Relaxed point defects in MgGa2SiAs4 (I-42m)

Each is one defect in a periodic cell, named by the atoms that it adds and removes. Nearby atoms may have rearranged, and its site needn't be the most stable one. Unless it was free, the lattice is the bulk crystal's, which may come from another functional.

Mg in place of one As atom (As23Ga12Mg7Si6, charge -2, atomic moments summing to 0.4 μB), loosely relaxed in r2SCAN:
48
Lattice="2.8843 -8.6529 -5.5569 2.8843 8.6529 -5.5569 8.6529 -2.8843 5.5569" pbc="T T T"
Ga 5.83 -2.807 -8.321
Mg 6.235 0.471 -7.928
As 10.243 -1.404 -7.063
As 4.312 4.452 -7.024
As 7.166 -4.357 -6.929
As 4.518 -1.236 -6.839
Mg 7.958 2.179 -6.092
Si 5.801 -5.719 -5.559
Si 11.503 -0.041 -5.592
Mg 14.4 -2.868 -5.53
Mg 8.697 -2.798 -5.537
Mg 2.928 2.883 -5.511
Si 5.678 5.701 -5.548
Si 5.958 0.169 -5.294
As 9.995 1.374 -4.379
As 7.143 4.199 -4.383
As 7.221 -7.062 -4.266
As 4.457 -4.328 -4.238
As 10.249 -4.35 -4.139
As 12.98 -1.203 -4.098
As 4.521 7.231 -4.103
As 7.148 -1.397 -4.013
As 4.365 1.328 -4.026
Ga 11.4 2.854 -2.885
Ga 8.618 5.641 -2.9
Ga 8.659 -5.709 -2.788
Ga 11.614 -2.787 -2.761
Ga 8.728 0.008 -2.76
Ga 5.783 2.912 -2.761
Ga 5.792 -2.947 -2.701
Ga 2.833 -0.039 -2.704
Ga 5.942 -8.329 -2.529
Ga 3.155 -5.601 -2.522
As 9.992 -7.3 -1.41
As 4.188 -1.601 -1.351
As 7.332 1.534 -1.376
As 1.52 1.562 -1.354
As 9.994 4.241 -1.4
As 7.189 -4.404 -1.28
As 10.02 -1.546 -1.334
Mg 5.776 -0.039 -0.051
Mg 11.53 -5.739 -0.039
Si 8.613 -2.946 -0.025
Si 8.661 2.905 0.017
As 9.975 -4.256 1.386
As 7.3 -1.569 1.361
As 10.028 1.577 1.418
Ga 8.649 0.001 2.775

Mg in place of one Si atom (As24Ga12Mg7Si5, charge -2), relaxed in r2SCAN:
48
Lattice="2.8843 -8.6529 -5.5569 2.8843 8.6529 -5.5569 8.6529 -2.8843 5.5569" pbc="T T T"
Mg 5.734 -0.007 -11.043
Ga 5.681 -2.904 -8.387
As 4.345 -1.408 -7.087
As 7.192 1.426 -7.069
As 10.162 -1.326 -6.991
As 4.439 4.39 -6.951
As 7.077 -4.344 -6.931
Si 5.759 -5.717 -5.56
Mg 8.618 -2.828 -5.553
Mg 5.776 -0.01 -5.551
Si 5.77 5.759 -5.55
Mg 2.948 2.849 -5.516
Mg 8.626 2.829 -5.548
As 7.164 -7.098 -4.262
As 10.14 -4.421 -4.26
As 4.441 -4.331 -4.202
As 12.852 -1.324 -4.159
As 7.095 4.382 -4.157
As 4.426 7.1 -4.173
As 10.176 1.314 -4.148
As 7.21 -1.422 -4.034
As 4.347 1.401 -4.033
Ga 5.78 -8.566 -2.843
Ga 8.651 -5.76 -2.803
Ga 2.961 -5.735 -2.827
Ga 11.503 -2.951 -2.823
Ga 11.543 2.859 -2.766
Ga 8.633 5.749 -2.779
Ga 5.854 -2.905 -2.725
Ga 8.709 -0.102 -2.719
Ga 2.868 0.062 -2.706
Ga 5.682 2.899 -2.729
As 9.993 -7.296 -1.398
As 4.237 -1.558 -1.374
As 7.327 1.532 -1.436
As 10.007 4.229 -1.373
As 7.324 -4.299 -1.31
As 10.085 -1.586 -1.321
As 1.472 1.551 -1.315
Mg 11.54 -5.723 -0.065
Mg 5.811 -0.01 -0.058
Si 8.64 -8.655 -0.018
Si 8.689 -2.915 0.03
Si 8.63 2.86 -0.018
As 9.981 1.478 1.312
As 10.029 -4.24 1.44
As 7.301 -1.56 1.383
Ga 8.643 -0.006 2.778

Mg in place of one Si atom (As24Ga12Mg7Si5, charge -1, atomic moments summing to 0.5 μB), relaxed in r2SCAN:
48
Lattice="2.8843 -8.6529 -5.5569 2.8843 8.6529 -5.5569 8.6529 -2.8843 5.5569" pbc="T T T"
Mg 5.739 -0.008 -11.052
Ga 5.683 -2.904 -8.405
As 4.306 -1.43 -7.111
As 7.21 1.443 -7.088
As 10.156 -1.32 -6.992
As 7.065 -4.338 -6.939
As 4.437 4.377 -6.942
Mg 5.77 -0.017 -5.665
Si 5.762 -5.722 -5.566
Mg 8.579 -2.783 -5.568
Mg 8.63 2.84 -5.555
Mg 2.986 2.803 -5.518
Si 5.757 5.743 -5.531
As 7.166 -7.095 -4.268
As 10.124 -4.401 -4.27
As 4.439 -4.33 -4.211
As 12.861 -1.314 -4.171
As 10.183 1.326 -4.155
As 7.104 4.378 -4.152
As 4.421 7.102 -4.17
As 7.152 -1.368 -3.961
As 4.409 1.339 -3.958
Ga 5.788 -8.567 -2.859
Ga 11.502 -2.933 -2.856
Ga 8.656 -5.761 -2.817
Ga 2.958 -5.727 -2.838
Ga 11.542 2.855 -2.758
Ga 8.633 5.748 -2.774
Ga 5.809 -2.921 -2.697
Ga 8.73 -0.053 -2.702
Ga 2.853 0.018 -2.677
Ga 5.727 2.92 -2.698
As 9.99 -7.299 -1.41
As 7.333 1.536 -1.404
As 10.011 4.232 -1.376
As 7.337 -4.298 -1.321
As 4.228 -1.567 -1.335
As 10.087 -1.598 -1.325
As 1.472 1.557 -1.324
Mg 11.526 -5.737 -0.069
Si 8.639 -8.653 -0.029
Si 8.686 -2.917 0.036
Mg 5.813 -0.016 -0.041
Si 8.644 2.875 -0.016
As 9.994 1.466 1.307
As 10.032 -4.256 1.441
As 7.3 -1.563 1.388
Ga 8.642 -0.005 2.77

Ga in place of one As atom (As23Ga13Mg6Si6, charge -2), relaxed in r2SCAN:
48
Lattice="2.8843 -8.6529 -5.5569 2.8843 8.6529 -5.5569 8.6529 -2.8843 5.5569" pbc="T T T"
Mg 5.762 -0.003 -11.05
Ga 5.766 -2.85 -8.348
Ga 8.567 0.089 -8.261
Ga 5.849 2.81 -8.268
As 7.118 -4.414 -6.968
As 10.179 -1.341 -7.015
As 4.436 4.416 -6.998
As 4.375 -1.378 -6.937
Ga 7.137 1.383 -6.883
Si 5.777 -5.747 -5.552
Mg 8.654 -2.854 -5.594
Si 5.783 0.012 -5.571
Si 11.505 -0.03 -5.58
Mg 2.935 2.894 -5.571
Si 5.746 5.737 -5.559
As 7.125 -7.121 -4.199
As 4.414 -4.408 -4.186
As 10.191 -4.405 -4.196
As 7.088 -1.382 -4.161
As 12.884 -1.301 -4.184
As 4.386 1.302 -4.151
As 10.19 1.356 -4.177
As 7.136 4.4 -4.178
As 4.455 7.112 -4.176
Ga 8.65 -5.769 -2.813
Ga 5.773 -2.91 -2.77
Ga 11.572 -2.866 -2.799
Ga 8.65 -0.017 -2.813
Ga 5.754 2.87 -2.804
Ga 11.532 2.866 -2.759
Ga 8.64 5.76 -2.771
Ga 2.865 -0.003 -2.744
As 9.983 -7.31 -1.399
As 7.332 -4.238 -1.378
As 4.234 -1.555 -1.37
As 10.031 -1.515 -1.396
As 1.512 1.536 -1.359
As 7.304 1.522 -1.41
As 10.013 4.241 -1.378
Mg 5.786 -5.774 -0.023
Mg 11.515 -5.791 -0.005
Si 8.684 -2.875 -0.014
Mg 5.771 -0.002 -0.007
Si 8.65 2.881 -0.015
As 9.997 -4.241 1.397
As 7.31 -1.548 1.375
As 10.007 1.529 1.37
Ga 8.651 -0.001 2.778

Ga in place of one As atom (As23Ga13Mg6Si6, charge -1, atomic moments summing to 0.4 μB), relaxed in r2SCAN:
48
Lattice="2.8843 -8.6529 -5.5569 2.8843 8.6529 -5.5569 8.6529 -2.8843 5.5569" pbc="T T T"
Mg 5.762 -0.001 -11.052
Ga 5.779 -2.848 -8.334
As 10.212 -1.373 -6.993
Ga 7.017 1.26 -7.031
As 4.394 4.435 -6.983
As 7.122 -4.406 -6.947
As 4.41 -1.34 -6.938
Si 5.775 -5.752 -5.552
Mg 8.656 -2.855 -5.57
Mg 2.918 2.882 -5.557
Si 5.734 5.755 -5.564
Si 5.773 0.008 -5.487
As 7.149 -7.113 -4.21
As 4.422 -4.384 -4.2
As 10.206 -4.398 -4.186
As 12.899 -1.293 -4.161
As 10.162 1.331 -4.21
As 7.105 4.376 -4.207
As 7.101 -1.384 -4.131
As 4.375 1.314 -4.119
As 4.466 7.133 -4.15
Ga 8.667 -5.765 -2.814
Ga 5.767 -2.906 -2.76
Ga 11.571 -2.857 -2.788
Ga 8.657 -0.022 -2.79
Ga 5.749 2.873 -2.777
Ga 11.504 2.879 -2.793
Ga 8.655 5.737 -2.803
Ga 5.801 -8.586 -2.713
Ga 2.942 -5.739 -2.729
Ga 2.852 -0.01 -2.733
As 9.998 -7.304 -1.405
As 7.32 -4.255 -1.39
As 4.227 -1.554 -1.369
As 10.021 -1.532 -1.383
As 1.508 1.536 -1.356
As 7.316 1.53 -1.405
As 10.012 4.24 -1.383
Mg 5.756 -5.799 -0.067
Si 8.648 -8.678 -0.029
Mg 11.527 -5.765 -0.024
Si 8.666 -2.889 -0.008
Mg 5.782 -0.006 -0.021
Si 8.659 2.884 -0.005
As 9.996 -4.244 1.39
As 7.31 -1.546 1.371
As 10.018 1.538 1.383
Ga 8.658 0 2.777

Si in place of one Mg atom (As24Ga12Mg5Si7, charge +2), relaxed in r2SCAN:
48
Lattice="2.8843 -8.6529 -5.5569 2.8843 8.6529 -5.5569 8.6529 -2.8843 5.5569" pbc="T T T"
Ga 5.69 -2.886 -8.313
As 7.04 -4.475 -6.963
As 10.131 -1.367 -6.966
As 4.43 4.396 -6.958
As 4.402 -1.36 -6.913
As 7.114 1.361 -6.878
Mg 8.596 -2.93 -5.571
Si 5.716 -5.796 -5.501
Si 5.749 -0.012 -5.519
Mg 2.896 2.883 -5.55
Mg 8.66 2.898 -5.489
As 7.126 -7.125 -4.183
As 4.407 -4.414 -4.153
As 10.171 -4.418 -4.174
As 12.968 -1.455 -4.23
As 7.122 -1.358 -4.162
As 10.253 1.309 -4.156
As 4.315 7.198 -4.222
As 4.399 1.353 -4.141
As 7.066 4.478 -4.141
Ga 5.744 -8.577 -2.765
Ga 2.946 -5.788 -2.764
Ga 8.63 -5.76 -2.775
Ga 5.783 -2.889 -2.768
Ga 11.531 -2.947 -2.763
Ga 2.882 -0.064 -2.786
Ga 8.683 -0.022 -2.796
Ga 5.752 2.891 -2.774
As 9.991 -7.312 -1.415
As 7.292 -4.246 -1.377
As 4.267 -1.512 -1.389
As 10.038 -1.528 -1.401
As 1.433 1.438 -1.35
As 7.398 1.614 -1.449
As 10.101 4.323 -1.34
Si 8.661 -8.681 -0.064
Si 2.882 -2.847 -0.057
Mg 5.822 0.076 -0.063
Mg 11.526 -5.808 -0.007
Si 8.675 -2.892 -0.031
Si 8.68 2.907 0.055
As 7.304 -1.525 1.316
As 10.017 -4.241 1.352
As 10.003 1.506 1.401
Ga 5.769 -2.802 2.75
Ga 8.734 -5.768 2.765
Ga 8.58 -0.02 2.759
Si 8.654 -2.887 5.551

Ga in place of one Mg atom (As64Ga33Mg15Si16, charge +1), relaxed in r2SCAN:
128
Lattice="0 -11.5372 -11.1138 -11.5372 0 -11.1138 11.5372 0 -11.1138" pbc="T T T"
As 1.349 -10.183 -29.149
Si -0.002 -11.535 -27.762
Mg -2.891 -8.646 -27.761
As -1.353 -10.182 -26.386
As 4.42 -10.188 -26.389
As 1.348 -7.116 -26.39
Ga -2.886 -11.535 -25.002
Ga 2.882 -11.535 -25.002
Ga -5.773 -8.658 -25
Ga 0.001 -8.65 -25.001
Ga -2.877 -5.762 -24.999
As -4.237 -10.001 -23.612
As 1.533 -10.001 -23.613
As 7.292 -10.01 -23.627
As -1.534 -7.299 -23.613
As 4.241 -7.292 -23.604
As 1.528 -4.241 -23.625
Mg -5.762 -11.536 -22.225
Si -8.684 -8.68 -22.187
Si -2.885 -8.651 -22.227
Si 2.885 -8.651 -22.23
Mg 0.002 -5.774 -22.226
Mg 5.768 -5.767 -22.192
Si -2.855 -2.852 -22.186
Ga -0.003 -0.001 -22.223
As 10.054 -10.053 -20.865
As -4.241 -7.293 -20.854
As 1.482 -1.48 -20.864
As -7.299 -10.008 -20.83
As -1.535 -10 -20.841
As 4.233 -10.001 -20.841
As 1.537 -7.303 -20.84
As 7.348 -7.347 -20.836
As -1.527 -4.238 -20.83
As 4.188 -4.187 -20.836
Ga -2.884 -11.534 -19.456
Ga -0.002 -8.651 -19.456
Ga 5.768 -8.659 -19.455
Ga 2.875 -5.765 -19.454
Ga -8.657 -11.506 -19.436
Ga -11.512 -8.652 -19.434
Ga -5.766 -8.639 -19.449
Ga -8.643 -5.761 -19.449
Ga -2.895 -5.772 -19.448
Ga -5.776 -2.894 -19.449
Ga -0.031 -2.878 -19.435
Ga -2.883 -0.026 -19.437
As -4.422 -10.185 -18.068
As 1.355 -10.18 -18.068
As 7.128 -10.177 -18.057
As -7.123 -7.119 -18.056
As -1.35 -7.116 -18.067
As 4.424 -7.11 -18.072
As 10.177 -7.125 -18.055
As -4.417 -4.414 -18.057
As 1.356 -4.406 -18.058
As 7.111 -4.422 -18.073
As 4.406 -1.356 -18.056
As -1.354 -1.349 -18.034
Si -5.769 -11.529 -16.672
Mg -8.646 -8.646 -16.655
Mg -2.892 -8.644 -16.688
Mg 2.89 -8.647 -16.687
Si -11.532 -5.766 -16.67
Si -5.77 -5.767 -16.674
Si -0.007 -5.766 -16.672
Si 5.768 -5.766 -16.669
Mg -2.891 -2.89 -16.655
Si -5.769 -0.004 -16.672
Mg 2.89 -2.889 -16.649
As -1.351 -10.185 -15.311
As 4.409 -10.18 -15.281
As -4.42 -7.118 -15.288
As 1.354 -7.128 -15.284
As 7.11 -7.108 -15.262
As -7.118 -4.417 -15.286
As -1.349 -4.419 -15.275
As 4.425 -4.425 -15.262
As 10.183 -4.406 -15.28
As 1.352 -1.352 -15.274
As 7.128 -1.354 -15.283
As -4.421 -1.347 -15.276
Ga -2.883 -11.505 -13.911
Ga -0.032 -8.654 -13.911
Ga -5.776 -8.64 -13.898
Ga -8.643 -5.772 -13.899
Ga -2.898 -5.761 -13.899
Ga 2.873 -5.771 -13.886
Ga -11.504 -2.88 -13.909
Ga -5.762 -2.894 -13.898
Ga -0.002 -2.882 -13.888
Ga 5.772 -2.875 -13.886
Ga -8.656 -0.028 -13.909
As 1.473 -10.061 -12.479
As -1.53 -7.293 -12.514
As 4.187 -7.345 -12.5
As -4.243 -4.241 -12.489
As 1.531 -4.234 -12.499
As 7.348 -4.186 -12.499
As -7.294 -1.524 -12.513
As -1.536 -1.531 -12.501
As 4.233 -1.532 -12.5
As 10.06 -1.475 -12.482
Si -2.861 -8.677 -11.16
Mg 5.769 -5.767 -11.151
Si -8.678 -2.856 -11.159
Mg -0.002 -5.763 -11.114
Si -2.885 -2.883 -11.116
Si 2.883 -2.883 -11.114
Mg 0 0 -11.113
Mg 5.762 0 -11.113
As 1.525 -7.296 -9.715
As -1.536 -4.232 -9.729
As 4.241 -4.241 -9.741
As -4.233 -1.534 -9.726
As 1.535 -1.535 -9.726
As 7.297 -1.526 -9.715
Ga -2.877 -5.767 -8.342
Ga -5.772 -2.873 -8.341
Ga -0.001 -2.883 -8.342
Ga 2.884 0 -8.342
As 1.348 -4.418 -6.954
As -1.356 -1.354 -6.952
As 4.419 -1.348 -6.953
Mg -2.888 -2.889 -5.572
Mg 2.892 -2.892 -5.574
Si 0.001 0.001 -5.582
As 1.353 -1.35 -4.196

Mg in place of one Ga atom (As64Ga31Mg17Si16, charge -1), relaxed in r2SCAN:
128
Lattice="0 -11.5372 -11.1138 -11.5372 0 -11.1138 11.5372 0 -11.1138" pbc="T T T"
As 1.379 -10.258 -29.138
Mg 2.86 -8.671 -27.802
As -1.336 -10.198 -26.416
As 4.406 -10.186 -26.411
As 1.335 -7.104 -26.416
Ga -2.87 -11.534 -25.018
Ga 8.642 -11.532 -25.001
Ga 0 -8.651 -25.028
Ga 5.746 -8.656 -25.027
Ga 2.866 -5.766 -25.018
As -4.23 -10.007 -23.626
As 1.529 -10.001 -23.623
As 7.257 -9.998 -23.645
As -1.532 -7.302 -23.625
As 4.228 -7.293 -23.626
As 1.53 -4.223 -23.618
Mg -5.768 -11.531 -22.227
Mg 11.512 -11.511 -22.211
Si -2.886 -8.651 -22.235
Si 2.885 -8.652 -22.236
Si 8.616 -8.691 -22.239
Mg 0.002 -5.768 -22.236
Mg 5.768 -5.771 -22.225
As 9.92 -10.033 -20.872
As -7.301 -10.001 -20.844
As -1.535 -10.002 -20.843
As 4.233 -9.998 -20.838
As -4.234 -7.305 -20.836
As 1.536 -7.302 -20.843
As 7.301 -7.3 -20.842
As -1.531 -4.236 -20.844
As 4.233 -4.227 -20.844
As 1.535 -1.519 -20.84
Ga -0.001 -8.651 -19.452
Ga 5.778 -8.649 -19.45
Ga -2.885 -5.765 -19.453
Ga 2.885 -5.764 -19.452
Ga -0.004 -2.87 -19.455
Ga -2.888 -11.536 -19.45
Ga -5.781 -8.653 -19.449
Ga 8.638 -5.757 -19.423
Ga 2.893 0 -19.425
As -4.417 -10.179 -18.057
As 1.351 -10.185 -18.059
As 7.13 -10.189 -18.063
As -7.131 -7.114 -18.058
As -1.351 -7.117 -18.058
As 4.413 -7.121 -18.059
As -4.418 -4.416 -18.056
As 1.346 -4.414 -18.065
As 7.099 -4.4 -18.064
As -1.357 -1.353 -18.057
As 4.43 -1.36 -18.063
As 10.155 -7.041 -18.03
Si 5.774 -11.532 -16.678
Mg -2.883 -8.652 -16.664
Mg 2.886 -8.653 -16.665
Mg 8.681 -8.634 -16.696
Si -5.772 -5.772 -16.675
Si 0.001 -5.765 -16.667
Si 5.767 -5.765 -16.676
Si 11.5 -5.735 -16.668
Mg -2.878 -2.886 -16.668
Mg 2.888 -2.883 -16.675
Si 0.035 -0.033 -16.665
As -1.347 -10.185 -15.275
As 4.429 -10.186 -15.283
As -4.425 -7.118 -15.281
As 1.348 -7.118 -15.277
As 7.133 -7.117 -15.304
As -7.117 -4.419 -15.281
As -1.354 -4.427 -15.27
As 4.416 -4.42 -15.284
As 10.192 -4.381 -15.258
As 1.346 -1.386 -15.256
As -4.418 -1.348 -15.284
As 7.118 -1.348 -15.284
Ga 2.883 -11.517 -13.884
Ga 0 -8.65 -13.877
Ga 5.791 -8.643 -13.917
Ga -2.882 -5.785 -13.88
Ga 2.891 -5.771 -13.886
Ga 8.655 -5.762 -13.905
Ga -5.767 -2.882 -13.893
Ga 0.007 -2.903 -13.878
Ga 5.767 -2.884 -13.897
Ga 2.879 -0.004 -13.902
As 1.542 -9.986 -12.481
As -1.542 -7.315 -12.478
As 4.278 -7.304 -12.534
As -4.234 -4.234 -12.5
As 1.533 -4.246 -12.489
As 7.302 -4.237 -12.506
As -7.304 -1.529 -12.503
As -1.533 -1.54 -12.504
As 4.233 -1.531 -12.505
As 10 -1.522 -12.494
Si 2.919 -8.611 -11.125
Mg 0.023 -5.793 -11.088
Mg 5.771 -5.765 -11.112
Si -8.66 -2.875 -11.111
Si -2.88 -2.885 -11.11
Si 2.886 -2.883 -11.115
Si 8.651 -2.886 -11.117
Mg 0.001 -0.002 -11.12
Mg 5.767 -0.004 -11.111
As 1.617 -7.272 -9.755
As -1.537 -4.241 -9.725
As 4.249 -4.214 -9.726
As 7.288 -1.556 -9.725
As -4.236 -1.534 -9.728
As 1.533 -1.533 -9.727
Ga 2.893 -5.753 -8.365
Ga 8.642 -0.015 -8.369
Mg -0.002 -8.652 -8.343
Ga -5.773 -2.879 -8.334
Ga 0.002 -2.893 -8.337
Ga 5.768 -2.886 -8.338
Ga 2.887 -0.001 -8.338
As 1.355 -4.412 -6.942
As 4.419 -1.352 -6.943
As -1.349 -1.349 -6.948
Mg -2.888 -2.884 -5.56
Mg 2.882 -2.882 -5.555
Si -5.771 -0.001 -5.561
Si -0.001 0.001 -5.554
As 1.356 -1.339 -4.159
Ga -0.009 -2.862 -2.767

Ga in place of one Si atom (As64Ga33Mg16Si15, charge -1), relaxed in r2SCAN:
128
Lattice="0 -11.5372 -11.1138 -11.5372 0 -11.1138 11.5372 0 -11.1138" pbc="T T T"
As 1.391 -10.148 -29.21
Si -5.749 -11.533 -27.787
Ga 0.006 -11.534 -27.788
Mg -2.864 -8.661 -27.778
Mg 2.882 -8.661 -27.788
Si 0.007 -5.779 -27.784
As -1.375 -10.152 -26.355
As 4.413 -10.196 -26.383
As 1.346 -7.129 -26.383
Ga -2.871 -11.492 -24.992
Ga -0.034 -8.657 -24.991
Ga -5.754 -8.649 -25.011
Ga -2.877 -5.775 -25.007
As -4.246 -9.994 -23.591
As 1.542 -9.998 -23.617
As 7.306 -9.997 -23.618
As -1.534 -7.285 -23.588
As 4.241 -7.297 -23.612
As 1.541 -4.233 -23.618
Mg -11.531 -11.533 -22.218
Mg 0.007 -11.535 -22.236
Mg 5.776 -11.528 -22.226
Si 2.887 -8.655 -22.229
Si -2.889 -8.641 -22.217
Mg -5.763 -5.766 -22.228
Mg 0.013 -5.767 -22.226
As -7.282 -9.991 -20.87
As -1.535 -4.246 -20.868
As -1.53 -9.999 -20.839
As 4.242 -9.995 -20.836
As 10.008 -9.994 -20.837
As -4.235 -7.295 -20.824
As 1.546 -7.3 -20.836
As 7.31 -7.301 -20.841
As 4.238 -4.228 -20.843
As 1.542 -1.532 -20.837
Ga -8.656 -11.489 -19.468
Ga -2.884 -11.53 -19.451
Ga 2.895 -11.536 -19.45
Ga -11.488 -8.657 -19.465
Ga -5.773 -8.651 -19.451
Ga 0.001 -8.643 -19.45
Ga -8.649 -5.773 -19.451
Ga -2.879 -5.756 -19.453
Ga -5.756 -2.878 -19.45
Ga -0.038 -2.871 -19.467
Ga -2.87 -0.035 -19.467
Ga 5.783 -8.654 -19.443
Ga 2.884 -5.756 -19.445
As -4.417 -10.181 -18.055
As 1.356 -10.181 -18.061
As 7.141 -10.193 -18.071
As -7.12 -7.12 -18.051
As -1.349 -7.11 -18.055
As 4.427 -7.111 -18.061
As 10.205 -7.13 -18.071
As -4.409 -4.41 -18.052
As 1.343 -4.398 -18.073
As 7.12 -4.418 -18.062
As -1.381 -1.381 -18.097
As 4.407 -1.334 -18.072
Si -5.776 -11.533 -16.673
Si 0.005 -11.533 -16.673
Mg -2.881 -8.647 -16.668
Mg 2.893 -8.646 -16.673
Si -5.763 -5.765 -16.68
Si 5.775 -5.765 -16.664
Si 0.003 -5.749 -16.673
Mg -8.644 -2.884 -16.667
Mg -2.871 -2.871 -16.677
Mg 2.879 -2.871 -16.667
As -1.344 -10.184 -15.281
As 4.43 -10.183 -15.288
As -4.417 -7.11 -15.282
As 1.355 -7.108 -15.291
As 7.132 -7.12 -15.293
As -7.108 -4.42 -15.28
As -1.333 -4.399 -15.27
As 4.419 -4.41 -15.293
As 10.193 -4.421 -15.287
As -4.399 -1.333 -15.271
As 7.121 -1.347 -15.288
As 1.392 -1.378 -15.244
Ga 2.894 -11.528 -13.895
Ga -5.77 -8.654 -13.899
Ga 0.008 -8.641 -13.896
Ga -8.653 -5.773 -13.898
Ga -2.874 -5.755 -13.901
Ga 2.886 -5.754 -13.896
Ga -5.755 -2.874 -13.9
Ga 0.048 -2.87 -13.881
Ga 5.765 -2.879 -13.896
Ga 2.885 -0.037 -13.877
As 1.538 -9.997 -12.504
As -1.532 -7.295 -12.506
As 4.247 -7.289 -12.522
As -4.23 -4.231 -12.499
As 1.544 -4.244 -12.476
As 7.299 -4.239 -12.52
As -7.296 -1.532 -12.507
As -1.53 -1.531 -12.504
As 4.256 -1.537 -12.475
As 10.008 -1.531 -12.503
Si -2.873 -8.653 -11.115
Si 2.9 -8.637 -11.13
Mg -5.762 -5.765 -11.111
Mg 0 -5.764 -11.114
Si -8.653 -2.874 -11.116
Si -2.874 -2.875 -11.115
Si 2.9 -2.891 -11.102
Si 8.648 -2.892 -11.129
Mg -5.762 -0.004 -11.114
As 1.547 -7.284 -9.753
As 7.295 -1.539 -9.752
As -1.532 -4.232 -9.722
As 4.247 -4.237 -9.71
As -4.229 -1.535 -9.721
As 1.542 -1.533 -9.723
Ga -2.873 -5.773 -8.33
Ga -5.773 -2.875 -8.33
Ga 0.009 -2.886 -8.336
As 1.358 -4.419 -6.94
As -1.346 -1.348 -6.946
As 4.426 -1.349 -6.939
Mg -2.881 -2.886 -5.559
As 1.355 -1.346 -4.168
Ga 0.002 -2.885 -2.781
Ga -2.884 0.001 -2.78
